Relaxed point defects in BaTaO2N (P4/mmm)

Each is one defect in a periodic cell, named by the atoms that it adds and removes. Nearby atoms may have rearranged, and its site needn't be the most stable one. Unless it was free, the lattice is the bulk crystal's, which may come from another functional.

One interstitial Ba atom (Ba13N12O24Ta12, charge +3, atomic moments summing to 0.8 μB), loosely relaxed in r2SCAN:
61
Lattice="-4.1009 -8.2017 -4.104 4.1009 -8.2017 4.104 -8.2017 4.1009 4.104" pbc="T T T"
O -4.057 -10.218 -2.081
O -3.989 -6.225 -2.092
Ta -6.195 -6.143 -2.126
O -8.179 -6.155 -2.012
O -1.85 -8.202 -1.853
Ta -1.972 -6.06 -1.827
Ba -4.066 -8.193 -0.094
N -1.987 -10.29 0.009
N -6.095 -10.201 -0.004
N -10.125 -6.177 0.048
N -6.083 -6.135 0.033
Ba -7.861 -4.103 -0.021
Ba -4.129 -4.114 -0.011
Ba -10.85 -3.864 0.019
N -2.109 -14.257 0.071
N -1.998 -6.064 0.055
N -2.216 -2.261 0.104
N -6.114 -2.021 0.06
Ta -6.086 -10.171 1.841
O -5.94 -12.306 1.885
Ta -2.041 -10.263 1.918
Ta -6.132 -6.181 1.942
O 0.015 -10.307 2.017
O -4.028 -10.219 1.994
O -6.091 -8.195 2.008
O -1.997 -8.195 2.026
Ta -10.205 -6.213 2.049
Ta -2.138 -2.178 2.021
Ta -6.147 -2.062 1.985
O -2.008 -12.297 2.094
O -8.13 -10.351 2.106
O -10.201 -8.204 2.08
O -8.132 -6.205 2.086
O -4.05 -6.163 2.071
Ta -2.055 -6.17 2.096
O 0.005 -6.106 2.06
O -6.135 -4.102 2.112
O -10.193 0.01 2.1
O -6.113 0.026 2.077
O -2.15 -0.008 2.138
O -2.053 -4.142 2.184
O -4.114 -2.091 2.168
O -8.138 -2.005 2.151
Ba 2.913 -8.339 4.006
N -5.882 -9.991 4.135
Ba -8.191 -8.301 4.061
Ba -4.048 -8.212 4.068
Ba -0.185 -8.239 4.078
N -6.098 -6.238 4.105
N -2.021 -6.213 4.124
Ba -8.167 -4.114 4.081
Ba -4.121 -4.12 4.122
Ba 0.028 -4.114 4.065
N -6.124 -1.973 4.143
Ba -4.104 0.023 4.063
Ba -8.158 0.096 4.109
Ta -6.207 -6.237 5.953
O -6.318 -4.111 5.975
Ta -6.184 -2.013 6.002
Ta -2.031 -6.18 6.083
O -4.075 -6.059 6.214

One interstitial Ta atom (Ba12N12O24Ta13, charge +5), loosely relaxed in r2SCAN:
61
Lattice="-4.1009 -8.2017 -4.104 4.1009 -8.2017 4.104 -8.2017 4.1009 4.104" pbc="T T T"
O -3.717 -6.667 -2.46
Ta -6.312 -6.207 -2.155
O -2.069 -12.25 -2.058
O -4.117 -10.194 -2.028
O -8.225 -6.075 -1.97
Ta -1.994 -10.308 -1.942
Ta -1.886 -5.973 -1.775
Ba -4.084 -8.187 -0.076
Ba -0.013 -12.406 -0.01
Ba -4.096 -12.289 0.006
N -2.005 -10.186 -0.021
N -5.99 -6.157 0.021
Ba -7.811 -4.162 -0.029
Ba -4.111 -4.066 0.029
N -6.159 -1.989 0.038
N -2.106 -14.338 0.063
N -6.177 -10.26 0.054
N -2.094 -6.086 0.062
N -10.324 -5.747 0.058
Ba 0.027 -3.992 0.084
N -2.225 -2.138 0.103
Ta -10.69 -3.702 0.305
Ta -6.145 -10.175 1.904
Ta -6.115 -6.19 1.944
O 1.935 -12.296 2.039
O -4.058 -10.297 1.963
Ta -2.073 -10.251 2.037
O -0.05 -10.243 2.034
O 1.898 -8.191 1.966
O -8.164 -6.227 1.997
Ta -2.103 -2.129 2.037
Ta -6.125 -2.049 2.024
O -1.95 -12.301 2.058
O -8.221 -10.214 2.133
O -6.112 -8.204 2.092
O -2.065 -8.162 2.094
O -4.086 -6.135 2.134
O -0.041 -6.098 2.084
O -6.157 -4.058 2.093
O -2.072 -4.104 2.125
O -9.892 -4.045 2.051
O -4.141 -2.037 2.147
O -2.143 0.004 2.101
Ta -2.064 -6.147 2.186
O -8.137 -1.897 2.189
O -6.14 0.114 2.162
O -6.349 -12.195 2.299
Ba 3.267 -8.45 3.963
N -5.736 -10.312 4.108
Ba -4.087 -8.184 4.099
Ba -0.132 -8.2 4.104
N -6.202 -6.174 4.11
Ba -8.184 -4.081 4.114
Ba -4.16 -4.087 4.126
Ba -4.118 0.03 4.093
N -2.057 -6.045 4.207
N -6.152 -1.98 4.158
Ta -6.284 -6.187 5.953
Ta -6.182 -2.022 6.036
O -4.175 -6.182 6.171
Ta -2.174 -6.143 6.182

O in place of one N atom (Ba12N11O25Ta12, charge +1), loosely relaxed in r2SCAN:
60
Lattice="-4.1009 -8.2017 -4.104 4.1009 -8.2017 4.104 -8.2017 4.1009 4.104" pbc="T T T"
Ta -6.151 -6.15 -2.14
O -4.103 -6.151 -2.07
O -4.098 -10.25 -2.043
O -6.144 -8.194 -2.025
Ta -2.047 -10.253 -1.94
Ta -2.05 -6.153 -1.935
N -2.045 -6.157 -0.067
N -2.061 -14.349 0.012
Ba -4.105 -12.298 0.006
N -2.043 -10.269 -0.028
Ba -8.197 -8.192 -0.012
Ba -4.095 -8.2 0.002
Ba -0.007 -8.207 0.013
N -6.156 -6.135 0.024
Ba -8.24 -4.072 0.005
Ba -4.087 -4.106 -0.004
Ba -0.011 -4.09 0.011
N -2.048 -2.032 0.043
N -6.153 -10.245 0.064
Ta -6.15 -10.25 1.934
Ta -6.151 -6.15 1.94
Ta -2.043 -2.047 1.921
O -2.053 -8.21 2.026
O -4.101 -6.152 2.043
O 0.004 -6.152 2.036
O -10.254 -4.104 2.013
O -8.194 -2.051 2.027
O -6.154 -0.012 2.031
O -6.153 -12.303 2.062
O -2.048 -12.303 2.051
O -8.208 -10.251 2.073
O -4.097 -10.252 2.067
Ta -2.049 -10.253 2.144
O 0.001 -10.255 2.056
O -6.148 -8.198 2.087
O 2.055 -8.19 2.068
O -8.2 -6.15 2.051
O -6.15 -4.091 2.056
O -2.048 -4.101 2.053
Ta -6.15 -2.048 2.091
O -4.103 -2.049 2.068
Ta -2.056 -6.155 2.176
Ba -8.167 -12.278 4.094
O -6.152 -10.252 4.103
N -2.037 -10.258 4.088
Ba -8.164 -8.232 4.094
Ba -4.136 -8.23 4.108
Ba 0.005 -8.205 4.103
N -2.05 -6.169 4.057
N -6.152 -6.123 4.138
Ba -4.093 -4.111 4.092
N -6.151 -2.05 4.103
N -6.15 2.022 4.068
Ta -6.146 -6.154 6.035
O -6.148 -8.201 6.141
O 0.001 -6.149 6.148
Ta -6.151 -2.053 6.127
O -6.153 -0.011 6.148
O -4.1 -6.152 6.153
Ta -2.053 -6.148 6.278

O in place of one Ba atom (Ba11N12O25Ta12, charge +2), loosely relaxed in r2SCAN:
60
Lattice="-4.1009 -8.2017 -4.104 4.1009 -8.2017 4.104 -8.2017 4.1009 4.104" pbc="T T T"
Ta -6.074 -6.237 -2.14
O -4.069 -6.119 -2.055
O -6.174 -8.187 -1.969
O -2.035 -4.099 -2.011
O -8.217 -6.164 -1.932
O -4.06 -10.33 -1.824
Ta -2.046 -10.27 -1.807
N -2.123 -14.276 0.002
Ba -4.051 -12.321 0.034
N -1.924 -10.264 -0.01
Ba -8.161 -8.229 0.013
Ba -4.096 -8.228 0.034
N -2.028 -6.177 -0.015
N -6.074 -6.127 0.006
Ba -8.15 -4.121 -0.014
Ba -4.055 -4.103 -0.007
N -1.554 -1.801 0.037
N -0.305 -1.256 0.009
Ta -6.117 -6.181 1.902
Ta -1.982 -6.178 1.88
O -8.219 -6.143 1.912
Ta -10.272 -2.158 1.942
O -4.077 -10.28 2.012
O -6.131 -8.205 2.037
O -2.008 -8.212 2.035
O 0.039 -6.15 1.999
O -10.189 -4.132 2.009
O -2.032 -4.1 2.014
O -4.034 -2.068 1.959
O -6.086 -12.347 2.074
O -2.007 -12.297 2.053
Ta -6.169 -10.355 2.141
O -8.177 -10.212 2.058
O -4.06 -6.162 2.08
O -6.114 -4.102 2.056
O -8.169 -2.064 2.065
O -6.102 0.034 2.136
Ta -2.009 -10.291 2.217
O 0.073 -10.269 2.158
Ta -6.131 -2.06 2.16
Ta -1.99 -2.069 2.216
Ba -4.076 -8.239 4.041
O 3.922 -8.24 4.041
N -2.049 -10.251 4.093
N -6.055 -10.193 4.095
Ba 0.124 -8.273 4.099
Ba -8.159 -8.249 4.102
N -6.185 -6.17 4.116
N -1.924 -6.177 4.094
Ba -8.138 -4.11 4.093
Ba -4.09 -4.129 4.058
N -6.077 -2.058 4.083
N -2.082 -2.067 4.111
Ba -8.17 -0.002 4.091
O -4.041 -6.251 5.947
Ta -2.035 -6.166 5.888
Ta -6.092 -6.209 5.97
O -6.114 0.067 6.045
O -6.175 -4.086 6.079
Ta -6.066 -2.164 6.224

O in place of one Ba atom (Ba11N12O25Ta12, charge +4), loosely relaxed in r2SCAN:
60
Lattice="-4.1009 -8.2017 -4.104 4.1009 -8.2017 4.104 -8.2017 4.1009 4.104" pbc="T T T"
Ta -6.12 -6.256 -2.147
O -4.042 -10.302 -2.019
O -6.152 -8.225 -1.969
O -8.197 -6.18 -1.959
O -4.055 -6.154 -2.045
O -2.012 -4.084 -1.975
Ta -2.039 -10.283 -1.812
Ba -4.033 -12.347 0.025
N -1.954 -10.272 -0.017
Ba -4.089 -8.241 0.037
N -1.992 -6.179 -0.015
N -6.075 -6.145 -0.006
O -12.094 -4.141 -0.007
Ba -8.154 -4.127 -0.006
Ba -4.087 -4.12 -0.015
N -6.116 -2.067 -0.013
N -1.545 -1.547 -0.005
N -0.684 -0.779 -0.011
O -8.209 -6.162 1.913
Ta -6.135 -6.197 1.869
Ta -2.017 -6.192 1.887
O -1.999 -12.317 2.037
O -4.054 -10.286 2.032
O -6.121 -8.239 2.02
O -1.999 -8.21 2.041
O 0.05 -6.166 2.027
O -10.174 -4.132 2.013
O -1.998 -4.08 1.961
Ta -10.306 -2.164 1.997
O -3.995 -2.072 1.974
O -6.069 -12.355 2.117
O 0.099 -10.262 2.129
O -8.163 -10.245 2.062
O -4.044 -6.169 2.053
O -6.105 -4.122 2.059
O -8.137 -2.065 2.058
Ta -6.157 -2.077 2.143
O -6.091 0.033 2.124
Ta -6.19 -10.345 2.216
Ta -2.051 -10.312 2.207
Ta -2.02 -2.095 2.331
N -6.05 -10.197 4.122
Ba -8.202 -8.282 4.098
Ba -4.061 -8.248 4.055
Ba 0.004 -8.243 4.085
N -6.159 -6.22 4.073
N 2.028 -6.164 4.104
N -1.972 -6.148 4.099
Ba -8.158 -4.116 4.086
Ba -4.113 -4.139 4.069
N -6.084 -2.056 4.085
N -2.037 -2.13 4.137
Ba -8.159 -0.065 4.087
Ba -4.083 -0.043 4.123
Ta -6.134 -6.227 5.874
Ta -2.04 -6.158 5.9
O -4.036 -6.217 6.114
O -6.139 -4.114 6.071
O -6.113 0.043 6.064
Ta -6.106 -2.167 6.179

O in place of one Ba atom (Ba11N12O25Ta12, charge -2), loosely relaxed in r2SCAN:
60
Lattice="-4.1009 -8.2017 -4.104 4.1009 -8.2017 4.104 -8.2017 4.1009 4.104" pbc="T T T"
Ta -6.147 -6.209 -2.21
Ta -2.119 -6.234 -2.101
O -4.138 -6.094 -2
O -2.055 -4.096 -1.983
O -2.031 -8.309 -1.744
Ba -0.071 -12.306 -0.054
Ba -8.192 -4.151 -0.06
Ba -4.143 -8.242 -0.039
N -10.217 -6.163 0.035
N -6.174 -6.163 0.047
N -2.087 -6.136 0.011
Ba -4.133 -4.108 -0.044
N -2.123 -2.093 0.042
N -2.095 -10.333 0.07
N -6.173 -10.22 0.065
N -6.176 -2.053 0.066
O -10.605 -3.098 0.293
Ta -6.209 -10.32 1.927
Ta -2.089 -10.294 1.935
Ta -6.198 -6.205 1.933
Ta -2.069 -6.166 1.941
Ta -10.327 -6.13 1.914
Ta -6.173 -2.075 1.95
Ta -2.043 -2.025 1.89
O -8.271 -2.128 2.022
O -2.088 -12.328 2.102
O -4.13 -10.287 2.091
O -0.034 -10.278 2.071
O -6.16 -8.202 2.053
O -2.08 -8.214 2.057
O 1.965 -8.219 2.06
O -8.216 -6.183 2.083
O -4.116 -6.168 2.061
O -0.05 -6.17 2.06
O -6.168 -4.116 2.083
O -2.089 -4.116 2.092
O 2.028 -4.126 2.061
O -4.134 -2.065 2.096
O -0.035 -2.137 2.088
O -6.201 -0.024 2.091
O -2.119 -0.015 2.091
O -4.125 2.007 2.064
Ba -0.012 -8.215 4.05
Ba -4.13 -4.125 4.046
Ba -0.025 -4.136 4.041
N -6.199 -9.913 4.095
Ba -4.104 -8.207 4.06
N -2.076 -6.188 4.137
N 1.973 -6.111 4.132
Ba -8.204 -4.143 4.08
Ba -8.214 0.002 4.055
Ba -4.155 -0.015 4.05
N -6.154 -6.164 4.161
N -6.216 -2.069 4.157
Ta -6.142 -6.173 6.059
Ta -2.103 -6.132 6.065
O -1.993 -4.126 6.082
Ta -6.125 -2.113 6.069
O -4.127 -2.054 6.133
O -4.112 -6.196 6.156

O in place of one Ba atom (Ba11N12O25Ta12, charge -4), loosely relaxed in r2SCAN:
60
Lattice="-4.1009 -8.2017 -4.104 4.1009 -8.2017 4.104 -8.2017 4.1009 4.104" pbc="T T T"
O -4.104 -7.434 -2.322
Ta -5.768 -6.302 -2.245
Ta -2.435 -6.321 -2.234
O -4.096 -5.195 -2.128
Ba -8.234 -4.136 -0.078
N -2.069 -14.321 0.026
N -2.03 -10.266 0.041
N -6.036 -6.192 -0.035
N -2.15 -6.197 -0.023
Ba -4.087 -4.013 0.047
N -2.076 -2.077 0.034
N -6.119 -2.031 0.035
N -6.136 -10.294 0.075
Ba -4.1 -8.365 0.066
Ta -2.028 -10.36 1.944
Ta -6.151 -6.175 1.871
Ta -2.058 -6.186 1.897
Ta -10.334 -6.134 1.862
Ta -6.215 -2.059 1.935
Ta -2.039 -2.009 1.9
O -6.107 -12.321 2.045
Ta -6.19 -10.337 1.978
O -6.133 -8.211 2.049
O 1.989 -8.2 2.031
O -8.158 -6.198 1.956
O -0.02 -6.168 2.018
O -6.141 -4.137 2.03
O -2.2 -12.288 2.078
O -4.107 -10.258 2.098
O 0.005 -10.291 2.053
O -2.043 -8.203 2.057
O -4.102 -6.18 2.074
O -10.015 -4.19 2.063
O -2.049 -4.145 2.051
O 2.049 -4.124 2.052
O -0.007 -2.153 2.104
O -8.149 -2.099 2.063
O -4.096 -2.116 2.104
O -2.292 -0.066 2.092
O -10.092 0.045 2.053
O -6.166 -0.026 2.063
O -4.172 2.01 2.06
Ba -8.196 -8.132 3.895
Ba 0.044 -8.194 4.047
Ba -8.207 -4.12 4.022
Ba -4.091 -4.131 4.038
Ba -8.237 -0.036 4.002
Ba -4.118 -0.011 4.016
N -6.141 -10.218 4.143
Ba -4.131 -8.262 4.068
N -2.065 -6.177 4.106
N -6.157 -6.133 4.108
Ba 0.046 -4.175 4.064
N -6.136 -2.072 4.142
N -6.175 1.975 4.107
Ta -6.087 -6.207 6.027
Ta -2.023 -6.149 6.027
O -4.094 -6.159 6.11
Ta -6.108 -2.121 6.057
O -4.101 -2.023 6.127

O in place of one Ba atom (Ba11N12O25Ta12, charge +3, atomic moments summing to 0.7 μB), loosely relaxed in r2SCAN:
60
Lattice="-4.1009 -8.2017 -4.104 4.1009 -8.2017 4.104 -8.2017 4.1009 4.104" pbc="T T T"
Ta -6.086 -6.25 -2.144
O -4.06 -6.13 -2.051
O -6.165 -8.21 -1.978
O -2.022 -4.091 -1.999
O -4.04 -10.319 -1.908
O -8.203 -6.17 -1.946
Ta -2.035 -10.277 -1.801
Ba -4.043 -12.328 0.027
N -1.932 -10.267 -0.007
Ba -8.169 -8.23 0.021
Ba -4.087 -8.237 0.036
N -2.008 -6.175 -0.021
N -6.071 -6.138 -0.003
Ba -8.144 -4.129 -0.005
Ba -4.061 -4.108 -0.008
N -1.593 -1.713 0.002
N -0.501 -1.108 -0.002
Ta -6.117 -6.193 1.883
Ta -1.987 -6.185 1.883
O -8.209 -6.149 1.914
O -2.001 -12.305 2.048
O -4.069 -10.286 2.022
O -6.12 -8.22 2.029
O -2.004 -8.209 2.035
O 0.042 -6.157 2.009
O -10.184 -4.132 2.007
O -2.015 -4.091 1.988
Ta -10.282 -2.166 1.978
O -4.019 -2.07 1.974
O -6.077 -12.353 2.1
O 0.084 -10.268 2.138
O -8.169 -10.221 2.054
O -4.05 -6.165 2.065
O -6.106 -4.109 2.056
O -8.156 -2.064 2.06
O -6.094 0.035 2.133
Ta -6.17 -10.356 2.197
Ta -2.022 -10.301 2.215
Ta -6.137 -2.068 2.157
Ta -2.007 -2.082 2.288
Ba -4.066 -8.245 4.048
N -2.033 -10.257 4.092
N -6.052 -10.197 4.109
Ba -8.168 -8.26 4.099
Ba 0.078 -8.267 4.094
O 3.964 -8.157 4.054
N -6.165 -6.187 4.093
N -1.94 -6.164 4.088
N 1.99 -6.098 4.104
Ba -8.143 -4.112 4.089
Ba -4.092 -4.135 4.068
N -6.084 -2.055 4.084
N -2.061 -2.094 4.121
Ba -8.169 -0.026 4.093
Ta -6.113 -6.218 5.916
Ta -2.028 -6.164 5.884
O -4.028 -6.239 6.013
O -6.157 -4.099 6.08
O -6.108 0.058 6.053
Ta -6.072 -2.164 6.209

O in place of one Ba atom (Ba11N12O25Ta12, charge -1, atomic moments summing to 0.7 μB), loosely relaxed in r2SCAN:
60
Lattice="-4.1009 -8.2017 -4.104 4.1009 -8.2017 4.104 -8.2017 4.1009 4.104" pbc="T T T"
Ta -6.137 -6.21 -2.207
O -4.146 -6.065 -1.976
O -2.056 -4.103 -1.997
Ta -2.114 -6.229 -1.931
O -1.97 -8.312 -1.796
N -2.096 -14.31 0.021
N -6.158 -10.245 0.002
Ba -4.135 -8.219 -0.028
N -10.227 -6.164 0.004
N -6.201 -6.167 0.044
N -2.091 -6.16 -0.005
Ba -8.21 -4.132 -0.04
Ba -4.135 -4.111 -0.013
Ba -0.026 -4.128 -0.023
N -2.106 -2.084 0.02
N -6.176 -2.047 0.047
N -2.087 -10.342 0.051
Ta -6.202 -10.303 1.837
Ta -2.081 -10.296 1.944
Ta -6.199 -6.199 1.928
Ta -10.316 -6.142 1.95
Ta -6.172 -2.067 1.942
Ta -2.029 -2.018 1.864
O -2.082 -8.218 2.043
O -4.123 -6.171 2.047
O 2.04 -4.112 2.05
O -8.273 -2.102 2.005
O -2.1 -12.321 2.101
O -4.14 -10.27 2.076
O -0.031 -10.281 2.065
O -6.159 -8.226 2.051
O 1.988 -8.217 2.056
O -8.221 -6.194 2.078
Ta -2.066 -6.165 2.104
O -0.041 -6.175 2.058
O -6.182 -4.113 2.077
O -2.078 -4.113 2.065
O -4.132 -2.058 2.076
O -0.013 -2.117 2.067
O -6.199 -0.007 2.073
O -2.107 -0.013 2.073
Ba -4.141 -4.128 4.046
Ba -4.142 -0.01 4.043
N -6.192 -10.067 4.082
Ba -8.235 -8.213 4.06
Ba -4.124 -8.221 4.078
Ba -0.005 -8.215 4.066
N -2.091 -6.185 4.09
Ba -8.199 -4.135 4.105
Ba -0.013 -4.149 4.05
N -6.199 -2.061 4.149
N -6.156 -6.169 4.154
O -6.724 -11.247 4.425
Ta -6.142 -6.176 6.062
O -4.104 -6.196 6.146
O -0.036 -6.18 6.144
O -2.005 -4.117 6.082
Ta -6.115 -2.123 6.069
O -4.107 -2.039 6.114
Ta -2.112 -6.117 6.174

O in place of one Ta atom (Ba12N12O25Ta11, charge +1), loosely relaxed in r2SCAN:
60
Lattice="-4.1009 -8.2017 -4.104 4.1009 -8.2017 4.104 -8.2017 4.1009 4.104" pbc="T T T"
Ba -4.051 -8.155 -4.036
O -4.374 -6.157 -2.21
Ta -6.208 -6.14 -2.012
Ta -2 -10.31 -1.94
O -2.097 -6.147 -1.496
Ba -4.009 -8.145 -0.162
N -1.835 -6.162 -0.21
Ba -4.033 -4.153 -0.158
N -2.105 -10.361 -0.017
N -6.256 -6.187 -0.019
Ba -8.217 -4.137 0.031
N -2.029 -1.937 -0.039
Ba 0.015 -12.314 0.085
N -9.369 -2.047 1.649
Ta -6.141 -10.227 1.782
Ta -1.992 -2.039 1.845
O -2.125 -8.168 1.937
O -4.12 -6.166 1.93
O -10.335 -4.378 1.914
O -6.145 -4.109 1.934
O -2.116 -4.111 1.924
O -6.174 0 1.941
O 1.961 -12.033 1.965
O -0.064 -10.158 2.024
O -8.195 -6.239 2.049
Ta -6.121 -6.145 2.021
O -0.039 -6.145 1.984
O -4.074 -2.085 1.969
O -0.049 -2.149 2.025
O -2.147 -0.031 2.044
O -2.157 -12.297 2.053
O -6.171 -12.23 2.138
O -4.184 -10.228 2.116
Ta -2.054 -10.235 2.127
Ta -2.037 -6.14 2.145
Ta 2.057 -6.148 2.147
Ta -5.992 -2.059 2.088
O -8.154 -10.235 2.159
O -6.153 -8.245 2.155
O -8.16 -2.074 2.175
N -2.132 -10.244 4.041
N 1.927 -6.155 4.038
N -2.116 -6.127 3.982
N -6.153 -6.032 4.027
N -6.109 -2.066 3.988
N -6.186 1.946 4.021
Ba -4.095 -8.17 4.102
Ba -0.013 -8.184 4.076
Ba -8.185 -4.119 4.097
Ba -4.094 -4.084 4.066
Ba -0.005 -4.108 4.094
N -2.062 -2.035 4.08
Ba -8.168 -0.007 4.082
Ba -4.122 0.003 4.096
Ta -6.113 -6.097 6.039
O -4.115 -6.063 6.09
O -0.11 -6.127 6.075
O -6.187 -4.022 6.087
O -6.195 -0.072 6.063
Ta -2.069 -6.148 6.267

O in place of one Ta atom (Ba12N12O25Ta11, charge -1), loosely relaxed in r2SCAN:
60
Lattice="-4.1009 -8.2017 -4.104 4.1009 -8.2017 4.104 -8.2017 4.1009 4.104" pbc="T T T"
Ba -4.014 -8.095 -3.928
O -4.396 -6.063 -2.104
Ta -1.994 -10.334 -1.889
Ta -6.245 -6.093 -1.909
O -2.34 -6.425 -1.604
N -1.752 -5.884 -0.779
Ba -4.121 -8.226 -0.05
Ba -4.095 -12.283 0.038
N -2.025 -10.377 0.004
Ba -8.189 -8.224 0.047
N -6.265 -6.144 -0.005
Ba -4.125 -4.063 -0.03
N -2.01 -1.971 -0.003
Ba 0.094 -12.374 0.159
Ba -8.268 -4.012 0.164
O -2.07 -8.145 1.853
O -4.058 -6.17 1.862
O -0.076 -6.162 1.911
O -2.073 -4.168 1.907
O -4.09 -10.177 2
O -0.004 -10.174 2.028
O -6.107 -8.2 1.988
O -10.203 -4.377 2.032
O -6.092 -4.123 2.005
O -4.034 -2.09 1.991
O -0.002 -2.116 2.049
O -6.11 0.023 2.015
O -2.171 -12.261 2.08
O 2.055 -12.083 2.084
O -8.209 -10.241 2.052
Ta -6.134 -10.238 2.123
Ta -2.066 -10.226 2.128
O -8.167 -6.258 2.084
Ta -6.124 -6.16 2.128
O -8.006 -2.052 2.064
Ta -2.037 -2.026 2.103
O -2.104 -0.012 2.068
Ta 2.079 -10.2 2.177
Ta -2.06 -6.16 2.236
Ta 2.073 -6.157 2.167
Ta -6.125 -2.033 2.177
N -6.137 -10.261 3.963
N -2.006 -10.218 4.033
N -2.106 -6.184 4.031
N -6.097 -6.121 4.043
N -2.039 -2.098 4.035
N 1.941 -6.156 4.05
Ba -8.151 -4.124 4.087
Ba -4.109 -4.068 4.144
N -6.077 -2.058 4.067
Ba -8.138 0.054 4.132
N -6.148 1.99 4.067
Ba 0.016 -8.211 4.151
Ba -4.201 -8.299 4.282
O -0.092 -6.129 6.086
O -2.035 -4.103 6.114
O -6.182 -4.043 6.096
O -6.187 -0.072 6.09
O -4.086 -6.063 6.15
Ta -2.057 -6.125 6.318

O in place of one Ta atom (Ba12N12O25Ta11, charge -3, atomic moments summing to 1.5 μB), loosely relaxed in r2SCAN:
60
Lattice="-4.1009 -8.2017 -4.104 4.1009 -8.2017 4.104 -8.2017 4.1009 4.104" pbc="T T T"
Ba -4.096 -8.192 -4.045
Ta -6.206 -6.174 -2.123
O -2.032 -12.381 -1.953
O -2.056 -8.424 -2.034
O -8.281 -6.124 -1.95
O -4.384 -6.17 -1.83
Ba -4.009 -8.112 -0.141
Ba -4.024 -4.208 -0.144
Ba -0.06 -12.267 0.047
N -6.12 -10.221 0.045
N -6.058 -2.072 0.028
N -2.092 -14.354 0.072
N -2.062 -10.31 0.086
N -6.265 -6.199 0.118
Ba -8.179 -4.17 0.067
N -2.047 -1.998 0.061
N -2.056 -6.151 0.176
Ta -6.147 -10.248 1.872
Ta -6.139 -2.102 1.934
Ta -2.066 -2.08 1.929
Ta -2.099 -10.254 1.99
Ta -10.289 -6.192 1.964
Ta -6.163 -6.193 1.998
Ta -2.093 -6.179 1.997
O -6.136 -12.268 2.139
O -2.132 -12.293 2.134
O -4.107 -10.233 2.084
O -0.023 -10.182 2.07
O -2.089 -8.219 2.141
O -8.208 -6.244 2.13
O -4.125 -6.206 2.142
O 0.008 -6.183 2.107
O -6.091 -4.14 2.058
O -2.072 -4.106 2.133
O -7.997 -2.073 2.082
O -4.039 -2.093 2.125
O -0.026 -2.135 2.102
O -6.103 -0.01 2.072
O -2.134 -0.036 2.109
O -8.127 -10.247 2.179
O -6.134 -8.243 2.205
O 2.109 -8.144 2.168
Ba -8.336 -4.006 3.941
Ba -8.322 -0.131 3.943
N -5.762 -10.339 4.113
Ba -0.029 -8.2 4.083
N -6.178 -6.027 4.141
Ba -4.126 -4.119 4.086
Ba -0.012 -4.139 4.082
Ba -4.144 -0.015 4.08
Ba -4.106 -8.2 4.194
N -2.049 -6.139 4.226
N -6.074 -2.071 4.186
N -6.188 1.934 4.158
O -6.692 -10.149 4.907
Ta -6.207 -6.116 6.045
Ta -2.088 -6.162 6.12
Ta -6.191 -2.069 6.083
O -6.116 -7.975 6.186
O -4.102 -6.071 6.207

O in place of one Ta atom (Ba12N12O25Ta11, charge -5), loosely relaxed in r2SCAN:
60
Lattice="-4.1009 -8.2017 -4.104 4.1009 -8.2017 4.104 -8.2017 4.1009 4.104" pbc="T T T"
Ba -4.026 -8.109 -3.992
Ta -6.208 -6.132 -2.099
O -2.027 -12.37 -1.964
O -2.001 -8.458 -1.953
O -6.224 -8.188 -1.982
O -8.272 -6.117 -1.976
O -4.382 -6.132 -1.788
Ba -4.005 -8.113 -0.113
Ba -3.999 -4.174 -0.092
N -6.131 -10.218 -0.035
N -6.071 -2.068 0.025
N -2.058 -14.323 0.079
Ba 0.094 -12.399 0.109
N -1.995 -10.345 0.068
N -6.301 -6.069 0.101
Ba -8.293 -4.036 0.084
N -2.02 -1.949 0.076
N -2.022 -6.185 0.177
O -10.613 -2.065 0.996
Ta -6.14 -2.062 1.94
Ta -2.045 -10.25 1.965
O -8.188 -10.225 2.041
Ta -6.076 -10.223 1.995
O -4.047 -10.23 1.998
O -6.06 -8.16 2.013
Ta -10.255 -6.214 1.978
Ta -6.166 -6.154 1.987
Ta -2.077 -6.164 2.001
O -8.008 -2.053 2.044
Ta -2.049 -2.056 2.039
O -2.12 -12.267 2.134
O 2.105 -12.054 2.143
O 0.006 -10.172 2.088
O -2.079 -8.228 2.116
O -8.18 -6.264 2.143
O 0.018 -6.169 2.134
O -4.109 -6.146 2.122
O -6.101 -4.102 2.097
O -2.05 -4.115 2.122
O -4.05 -2.094 2.083
O 0.015 -2.129 2.092
O -6.091 -0.013 2.097
O 2.112 -8.124 2.156
N -6.129 -10.242 3.849
Ba -8.304 -4 3.97
Ba -8.322 -0.105 3.982
Ba 0.006 -8.192 4.099
Ba -4.095 -4.075 4.101
Ba -0.003 -4.117 4.086
Ba -4.096 -0.022 4.092
Ba -4.179 -8.245 4.196
N -2.06 -6.239 4.211
N -6.15 -6.055 4.161
N -6.13 -2.054 4.167
N -6.147 1.964 4.155
Ta -6.166 -6.092 6.107
Ta -2.075 -6.133 6.111
O -2.005 -4.113 6.113
Ta -6.136 -2.049 6.075
O -4.079 -6.057 6.221
